Relaxed point defects in Hf2O5Tl2 (P-1)

Each is one defect in a periodic cell, named by the atoms that it adds and removes. Nearby atoms may have rearranged, and its site needn't be the most stable one. Unless it was free, the lattice is the bulk crystal's, which may come from another functional.

Hf in place of one Tl atom (Hf17O40Tl15, charge +3), loosely relaxed in r2SCAN+rVV10:
72
Lattice="-10.3994 -0.2263 -0.1329 -0.1475 -0.3969 10.7385 -5.0658 10.1749 -0.254" pbc="T T T"
O -14.234 7.635 -0.232
O -9.017 7.766 -0.173
O -9.048 2.54 0.021
O -3.908 2.655 0.022
O -11.346 9.722 0.334
O -6.179 9.875 0.486
O -6.255 4.712 0.618
Hf -10.159 0.923 0.876
Hf -4.941 1.073 1.006
Hf -10.076 6.347 0.952
Hf -4.916 6.336 0.953
Hf -12.809 8.393 1.047
Hf -7.599 8.457 1.138
Hf -7.544 3.284 1.238
Hf -2.608 3.414 1.377
O -11.362 4.625 1.43
O -8.802 9.957 1.757
O -8.883 -0.192 1.924
O -8.899 4.807 1.941
O -3.785 4.928 1.896
O -11.413 7.4 2.144
O -6.297 2.054 2.244
O -6.232 7.341 2.2
O -11.388 2.169 2.313
O -14.019 7.222 2.263
O -8.838 7.292 2.314
O -3.672 2.277 2.566
O -8.857 2.435 2.713
Hf -10.275 3.717 2.885
Tl -12.736 5.854 3.519
Tl -10.151 8.749 3.682
Tl -4.968 8.831 3.71
Tl -5.12 3.649 3.806
Tl -7.525 6.147 3.884
Tl -7.639 0.838 3.956
Tl -2.523 0.92 4.038
Tl -13.022 8.446 6.302
Tl -7.873 3.429 6.451
Tl -7.871 8.615 6.458
Tl -2.677 3.612 6.624
Tl -10.519 5.752 6.616
Tl -5.29 5.909 6.706
Tl -10.534 0.54 6.754
Tl -5.283 0.764 6.805
O -11.872 7.125 7.82
O -6.686 7.273 7.915
O -6.687 2.136 7.959
O -1.465 2.234 8.045
O -9.313 7.366 8.02
O -9.282 2.305 8.127
O -4.1 7.584 8.084
O -4.108 2.481 8.221
O -11.988 9.678 8.273
O -6.912 4.643 8.493
O -12.045 4.514 8.609
O -1.719 -0.341 8.669
Hf -13.204 6.137 9.032
Hf -8.012 6.219 9.112
Hf -7.988 1.086 9.172
Hf -10.706 8.383 9.223
Hf -2.829 1.267 9.266
Hf -10.664 3.172 9.277
Hf -5.53 8.465 9.274
Hf -5.566 3.381 9.395
O -9.587 -0.227 9.798
O -4.358 -0.129 9.804
O -4.325 5.031 9.784
O -9.558 4.868 9.886
O -11.8 6.836 10.359
O -6.605 7 10.395
O -6.635 1.877 10.46
O -1.458 2.145 10.601

Hf in place of one Tl atom (Hf17O40Tl15, charge +2, atomic moments summing to 0.4 μB), loosely relaxed in r2SCAN+rVV10:
72
Lattice="-10.3994 -0.2263 -0.1329 -0.1475 -0.3969 10.7385 -5.0658 10.1749 -0.254" pbc="T T T"
O -14.218 7.625 -0.247
O -9.039 2.548 -0.067
O -9.013 7.743 -0.132
O -3.908 2.655 0.031
O -11.333 9.702 0.359
O -6.148 9.877 0.501
O -6.255 4.713 0.586
Hf -10.106 0.933 0.895
Hf -4.94 1.074 1.011
Hf -10.074 6.313 1.017
Hf -4.903 6.334 0.956
Hf -12.798 8.351 1.06
Hf -7.589 8.458 1.15
Hf -7.557 3.287 1.184
Hf -2.623 3.42 1.395
O -11.4 4.635 1.539
O -8.797 9.958 1.754
O -8.881 -0.26 1.925
O -3.826 4.908 1.932
O -8.873 4.766 2.002
O -6.32 2.082 2.223
O -14.036 7.198 2.231
O -6.241 7.315 2.205
O -11.416 7.382 2.191
O -11.449 2.094 2.272
O -8.837 7.299 2.343
O -8.924 2.266 2.489
O -3.707 2.274 2.573
Hf -10.278 3.595 2.869
Tl -12.79 5.895 3.677
Tl -10.156 8.769 3.682
Tl -4.97 8.803 3.688
Tl -5.141 3.662 3.796
Tl -7.667 0.86 3.941
Tl -7.56 6.132 3.916
Tl -2.521 0.941 4.049
Tl -13.036 8.482 6.333
Tl -7.873 3.49 6.411
Tl -7.873 8.645 6.497
Tl -10.529 0.633 6.639
Tl -2.664 3.633 6.576
Tl -10.508 5.799 6.576
Tl -5.306 5.925 6.693
Tl -5.279 0.785 6.795
O -6.69 2.166 7.929
O -11.87 7.175 7.855
O -6.691 7.285 7.937
O -1.476 2.238 8.024
O -9.286 2.323 8.059
O -9.304 7.376 8.067
O -4.101 7.574 8.083
O -4.108 2.466 8.227
O -6.877 -0.465 8.543
O -6.9 4.66 8.515
O -12.012 4.539 8.553
O -1.705 -0.326 8.688
Hf -13.187 6.139 9.026
Hf -7.988 1.106 9.126
Hf -8.009 6.222 9.142
Hf -10.659 3.177 9.235
Hf -2.818 1.279 9.273
Hf -10.699 8.379 9.254
Hf -5.519 8.482 9.285
Hf -5.559 3.384 9.388
O -9.558 -0.229 9.797
O -4.34 -0.133 9.836
O -4.288 5.013 9.797
O -9.557 4.852 9.933
O -6.628 1.865 10.43
O -11.785 6.796 10.386
O -6.594 7.012 10.407
O -1.46 2.203 10.584

Tl in place of one O atom (Hf16O39Tl17, charge +1), relaxed in r2SCAN+rVV10:
72
Lattice="-10.3994 -0.2263 -0.1329 -0.1475 -0.3969 10.7385 -5.0658 10.1749 -0.254" pbc="T T T"
O -14.218 7.697 -0.309
O -9.018 7.711 -0.134
O -3.838 2.728 0.008
O -8.999 2.48 0.133
O -6.218 9.781 0.316
O -11.361 4.565 0.556
O -6.12 4.745 0.553
O -11.235 9.724 0.555
Hf -10.291 0.908 0.716
Hf -10.081 6.168 0.935
Hf -4.831 6.393 0.91
Hf -12.826 8.423 1.033
Hf -4.937 1.19 1.058
Hf -7.517 3.464 1.139
Hf -7.596 8.416 1.138
Hf -2.426 3.421 1.33
O -8.837 -0.05 1.668
O -3.534 5.06 1.775
O -3.632 -0.138 1.98
O -8.882 4.698 1.957
O -11.486 7.188 2.056
O -6.28 7.23 2.127
O -11.324 1.979 2.18
O -14.111 7.404 2.234
O -6.475 2.233 2.26
O -8.907 7.335 2.35
O -3.747 2.411 2.527
Tl -10.298 8.846 3.425
Tl -12.776 6.007 3.644
Tl -10.234 3.451 3.845
Tl -4.996 4.041 3.767
Tl -7.895 5.967 3.929
Tl -9.512 0.184 4.022
Tl -2.578 0.985 3.964
Tl -5.26 7.822 4.219
Tl -6.837 1.584 4.513
Tl -7.927 8.56 6.329
Tl -13.014 8.657 6.347
Tl -2.66 3.566 6.493
Tl -7.982 3.555 6.62
Tl -10.52 5.858 6.567
Tl -5.251 5.776 6.724
Tl -10.515 0.608 6.978
Tl -5.284 0.608 7.001
O -6.692 7.227 7.821
O -11.864 7.261 7.753
O -6.755 2.095 7.941
O -4.103 7.621 7.991
O -1.535 2.313 8.063
O -9.316 7.457 8.07
O -4.15 2.464 8.171
O -9.355 2.456 8.281
O -6.922 9.796 8.305
O -12.017 4.646 8.397
O -12.067 9.693 8.52
O -6.929 4.627 8.56
Hf -13.192 6.227 8.946
Hf -8.017 6.252 9.092
Hf -8.056 1.167 9.232
Hf -2.879 1.255 9.225
Hf -5.586 8.464 9.168
Hf -10.69 8.42 9.297
Hf -10.82 3.356 9.382
Hf -5.52 3.417 9.372
O -9.722 -0.166 9.551
O -4.29 5.091 9.682
O -9.464 4.899 9.824
O -4.391 -0.073 9.909
O -11.81 6.932 10.295
O -6.593 6.985 10.339
O -6.569 1.915 10.448
O -1.475 2.004 10.521

Tl in place of one O atom (Hf16O39Tl17, charge +3), loosely relaxed in r2SCAN+rVV10:
72
Lattice="-10.3994 -0.2263 -0.1329 -0.1475 -0.3969 10.7385 -5.0658 10.1749 -0.254" pbc="T T T"
O -14.208 7.67 -0.303
O -9.021 7.667 -0.203
O -3.777 2.664 -0.084
O -6.404 2.25 -0.014
O -9.011 2.413 0.27
O -6.213 9.717 0.323
O -11.422 4.539 0.476
O -6.109 4.726 0.643
O -11.27 9.748 0.731
Hf -10.335 0.871 0.773
Hf -4.804 1.023 0.896
Hf -10.147 6.176 0.869
Hf -4.84 6.384 0.867
Hf -12.847 8.411 1.042
Hf -7.597 8.345 1.097
Hf -7.633 3.54 1.246
Hf -2.456 3.4 1.269
O -3.497 5.061 1.737
O -8.573 10.021 1.691
O -8.97 -0.133 1.869
O -9.041 4.798 1.926
O -11.532 7.167 2.054
O -11.444 2.018 2.175
O -6.291 7.201 2.169
O -14.124 7.344 2.237
O -8.96 7.363 2.305
O -4.022 2.385 2.433
O -7.223 2.694 2.903
Tl -10.307 8.85 3.345
Tl -5.106 4.509 3.453
Tl -12.772 6.01 3.66
Tl -10.193 3.551 3.787
Tl -5.195 8.593 3.819
Tl -2.412 1.022 3.881
Tl -7.898 6.068 3.914
Tl -8.412 0.763 3.992
Tl -5.477 1.808 4.489
Tl -7.86 8.579 6.304
Tl -13.063 8.589 6.377
Tl -2.742 3.58 6.481
Tl -10.528 5.775 6.52
Tl -7.903 3.358 6.665
Tl -5.285 5.813 6.707
Tl -10.463 0.657 6.83
Tl -5.358 0.426 7.24
O -11.842 7.202 7.746
O -6.683 7.238 7.832
O -1.501 2.325 7.982
O -9.286 7.344 7.979
O -4.091 7.57 8.011
O -4.152 2.438 8.133
O -6.707 2.017 8.181
O -6.802 9.812 8.256
O -9.318 2.303 8.365
O -12.014 4.615 8.367
O -6.834 4.591 8.529
O -12.082 9.598 8.659
Hf -13.192 6.171 8.955
Hf -2.792 1.255 9.126
Hf -7.973 6.18 9.052
Hf -10.653 8.255 9.197
Hf -5.56 8.449 9.187
Hf -10.808 3.323 9.347
Hf -8.042 1.086 9.425
Hf -5.504 3.33 9.448
O -9.67 -0.241 9.703
O -4.282 5.043 9.695
O -4.338 -0.172 9.842
O -9.442 4.837 9.787
O -11.804 6.918 10.294
O -6.574 6.924 10.333
O -1.435 1.96 10.483

Tl in place of one O atom (Hf16O39Tl17, charge +2, atomic moments summing to 0.4 μB), loosely relaxed in r2SCAN+rVV10:
72
Lattice="-10.3994 -0.2263 -0.1329 -0.1475 -0.3969 10.7385 -5.0658 10.1749 -0.254" pbc="T T T"
O -14.205 7.668 -0.299
O -9.019 7.685 -0.219
O -6.403 2.255 0.008
O -9.016 2.424 0.266
O -6.222 9.735 0.301
O -11.429 4.553 0.455
O -6.119 4.75 0.627
O -11.259 9.752 0.715
Hf -10.342 0.883 0.769
Hf -4.793 1.015 0.902
Hf -10.144 6.193 0.865
Hf -4.835 6.393 0.897
Hf -12.832 8.425 1.036
Hf -7.6 8.357 1.097
Hf -7.638 3.564 1.244
Hf -2.468 3.413 1.252
O -8.582 10.008 1.712
O -8.935 -0.111 1.792
O -3.495 5.071 1.75
O -9.07 4.793 1.909
O -11.527 7.17 2.048
O -11.472 2.022 2.152
O -6.277 7.238 2.165
O -14.11 7.384 2.246
O -8.939 7.331 2.27
O -4.017 2.381 2.388
O -7.287 2.799 2.943
Tl -10.299 8.725 3.509
Tl -5.018 4.45 3.587
Tl -12.773 6.043 3.68
Tl -10.209 3.523 3.764
Tl -2.489 1.048 3.892
Tl -7.866 6.035 3.88
Tl -5.189 8.491 3.941
Tl -8.549 0.717 3.984
Tl -5.676 1.738 4.459
Tl -7.859 8.56 6.291
Tl -2.717 3.572 6.441
Tl -13.027 8.577 6.352
Tl -10.518 5.775 6.495
Tl -7.891 3.35 6.67
Tl -5.262 5.793 6.72
Tl -10.424 0.622 6.87
Tl -5.334 0.453 7.225
O -11.83 7.196 7.743
O -6.67 7.232 7.825
O -1.484 2.318 7.965
O -9.276 7.343 7.97
O -4.078 7.578 8.011
O -4.138 2.458 8.124
O -6.69 2.019 8.203
O -6.816 9.804 8.249
O -9.299 2.316 8.373
O -12.014 4.617 8.37
O -6.836 4.592 8.53
O -12.077 9.602 8.654
Hf -13.188 6.173 8.957
Hf -2.788 1.263 9.111
Hf -7.965 6.184 9.052
Hf -10.644 8.261 9.186
Hf -5.559 8.453 9.184
Hf -10.804 3.334 9.342
Hf -8.034 1.087 9.439
Hf -5.499 3.337 9.457
O -9.679 -0.228 9.683
O -4.275 5.045 9.699
O -4.326 -0.168 9.837
O -9.434 4.846 9.784
O -11.797 6.93 10.284
O -6.569 6.933 10.331
O -1.436 1.972 10.465
O -3.928 2.272 10.633
